Relaxed point defects in RuMg2Cl6 (C2/m)

Each is one defect in a periodic cell, named by the atoms that it adds and removes. Nearby atoms may have rearranged, and its site needn't be the most stable one. Unless it was free, the lattice is the bulk crystal's, which may come from another functional.

One interstitial H atom (Cl36HMg12Ru6, charge +1), loosely relaxed in r2SCAN+rVV10:
55
Lattice="0 -10.6834 0 -9.2564 -5.3417 -0.01 4.1035 0 -11.5698" pbc="T T T"
Cl -4.155 -14.301 -10.234
Cl -1.06 -12.41 -10.215
Cl -4.064 -10.685 -10.226
Cl 2.119 -10.685 -10.222
Cl -1.059 -8.957 -10.215
Cl -4.155 -7.067 -10.234
Cl 2.012 -7.077 -10.217
Cl -0.992 -5.343 -10.241
Cl 2.013 -3.608 -10.218
Cl -5.117 -12.413 -7.159
Cl -2.116 -10.678 -7.154
Cl -5.117 -8.946 -7.159
Cl -2.025 -7.063 -7.195
Cl 0.959 -5.337 -7.19
Cl -2.024 -3.614 -7.197
Cl 1.095 -9.016 -7.038
Cl -5.281 -5.337 -7.043
Cl 1.095 -1.661 -7.038
Mg -4.058 -14.21 -5.815
Mg -1.092 -12.495 -5.812
Ru -4.119 -10.68 -5.799
Mg -1.092 -8.865 -5.81
Mg -4.057 -7.15 -5.814
Mg 2.05 -7.05 -5.806
Ru -1.033 -5.339 -5.821
Mg 2.049 -3.627 -5.806
Ru -7.204 -5.337 -5.602
Cl -0.038 -7.068 -4.457
Cl -3.032 -5.339 -4.465
Cl -0.038 -3.61 -4.457
Cl -6.159 -14.209 -4.423
Cl -3.126 -12.407 -4.43
Cl -6.114 -10.682 -4.434
Cl -0.045 -10.681 -4.42
Cl -3.125 -8.955 -4.429
Cl -6.159 -7.152 -4.424
H -7.214 -5.338 -4.017
Cl -7.165 -12.411 -1.373
Cl -4.165 -10.682 -1.368
Cl -7.164 -8.954 -1.374
Cl -0.995 -8.947 -1.374
Cl -4.081 -7.071 -1.374
Cl -7.253 -5.34 -1.4
Cl -1.084 -5.34 -1.367
Cl -4.08 -3.611 -1.374
Cl -0.995 -1.735 -1.375
Mg -6.165 -14.231 -0.011
Mg -3.082 -12.463 -0.014
Ru -6.165 -10.683 -0.01
Ru 0.002 -10.683 -0.024
Mg -3.083 -8.904 -0.013
Mg -6.164 -7.135 -0.011
Mg 0 -7.115 -0.005
Ru -3.086 -5.342 -0.012
Mg -0.001 -3.569 -0.005

One interstitial H atom (Cl36HMg12Ru6, charge -1), loosely relaxed in r2SCAN+rVV10:
55
Lattice="0 -10.6834 0 -9.2564 -5.3417 -0.01 4.1035 0 -11.5698" pbc="T T T"
Mg -2.107 -14.234 -11.571
Mg 1.066 -12.401 -11.572
Ru 1.004 -5.272 -11.535
Mg -5.081 -8.814 -11.393
Mg -2.153 -7.114 -11.391
H -4.655 -6.137 -10.632
Cl -4.193 -14.196 -10.262
Cl -4.051 -10.839 -10.273
Cl 2.069 -10.582 -10.26
Cl -0.913 -9.028 -10.27
Cl -1.043 -12.42 -10.232
Cl 2.016 -7.04 -10.244
Cl -0.996 -5.298 -10.158
Cl 2.018 -3.555 -10.151
Cl -3.734 -7.761 -9.685
Cl -5.149 -12.413 -7.124
Cl -2.155 -10.658 -7.112
Cl -5.193 -8.965 -7.07
Cl 1.022 -8.936 -7.115
Cl -2.022 -7.038 -7.071
Cl -5.231 -5.337 -7.137
Cl 0.944 -5.314 -7.101
Cl -2.059 -3.589 -7.118
Cl 1.021 -1.721 -7.113
Mg -4.15 -14.244 -5.774
Mg -1.068 -12.437 -5.765
Ru -4.16 -10.683 -5.755
Ru 2.023 -10.671 -5.766
Mg -4.151 -7.112 -5.784
Mg 2.026 -7.109 -5.766
Mg -1.06 -8.888 -5.741
Ru -1.051 -5.309 -5.742
Mg 2.006 -3.544 -5.72
Cl -6.234 -14.285 -4.42
Cl -3.148 -12.419 -4.41
Cl -6.158 -10.687 -4.4
Cl 0.026 -10.668 -4.404
Cl -3.168 -8.943 -4.418
Cl -6.232 -7.049 -4.406
Cl -0.047 -7.041 -4.408
Cl -3.068 -5.332 -4.41
Cl -0.068 -3.566 -4.384
Cl -1.144 -8.67 -1.63
Cl -7.152 -12.406 -1.423
Cl -4.156 -10.671 -1.417
Cl -7.165 -8.915 -1.308
Cl -4.171 -6.971 -1.306
Cl -7.236 -5.339 -1.323
Cl -1.092 -5.195 -1.302
Cl -4.09 -3.551 -1.333
Cl -0.968 -1.726 -1.317
Ru -0.064 -10.532 -0.076
Mg -3.029 -8.857 -0.125
Mg -0.037 -7.134 -0.122
Ru -6.142 -10.701 -0.03

One interstitial H atom (Cl36HMg12Ru6, atomic moments summing to 1 μB), loosely relaxed in r2SCAN+rVV10:
55
Lattice="0 -10.6834 0 -9.2564 -5.3417 -0.01 4.1035 0 -11.5698" pbc="T T T"
Mg -5.149 -8.881 -11.578
Mg -2.081 -7.108 -11.574
Mg -5.138 -12.516 -11.506
Mg 1.064 -8.939 -11.495
Ru 0.98 -5.261 -11.503
Cl -1.084 -12.387 -10.261
Cl -1.063 -5.254 -10.259
Cl 1.985 -3.494 -10.251
Cl -4.06 -14.362 -10.248
Cl 2.117 -10.798 -10.244
Cl -4.079 -10.668 -10.208
Cl -1.073 -8.932 -10.2
Cl -4.149 -7.08 -10.219
H 1.266 -5.777 -10.061
Cl 2.286 -7.528 -9.974
Cl -5.108 -12.397 -7.125
Cl -2.125 -10.667 -7.133
Cl 1.032 -8.958 -7.113
Cl -5.125 -8.941 -7.148
Cl -2.037 -7.063 -7.144
Cl -5.214 -5.323 -7.139
Cl 0.961 -5.334 -7.147
Cl -2.037 -3.598 -7.139
Cl 1.047 -1.726 -7.134
Mg -4.123 -14.233 -5.776
Mg -1.039 -12.452 -5.782
Ru -4.123 -10.665 -5.779
Ru 2.043 -10.681 -5.769
Mg -1.048 -8.895 -5.766
Mg -4.126 -7.107 -5.792
Mg 2.045 -7.117 -5.782
Ru -1.04 -5.333 -5.786
Mg 2.046 -3.554 -5.778
Cl -6.22 -14.287 -4.431
Cl -3.124 -12.394 -4.427
Cl -6.131 -10.676 -4.434
Cl 0.042 -10.681 -4.419
Cl -3.133 -8.928 -4.418
Cl -6.206 -7.071 -4.426
Cl -0.045 -7.058 -4.42
Cl -3.036 -5.334 -4.425
Cl -0.044 -3.608 -4.423
Cl -4.176 -3.444 -1.503
Cl -7.229 -12.343 -1.383
Cl -4.195 -10.589 -1.378
Cl -0.987 -8.963 -1.363
Cl -7.181 -8.916 -1.375
Cl -7.25 -5.345 -1.407
Cl -0.99 -1.737 -1.403
Cl -4.038 -7.05 -1.257
Cl -1.114 -5.362 -1.255
Mg -6.185 -14.185 -0.116
Mg -3.126 -12.418 -0.114
Ru -6.19 -10.641 -0.012
Ru -9.24 -5.366 -0.035
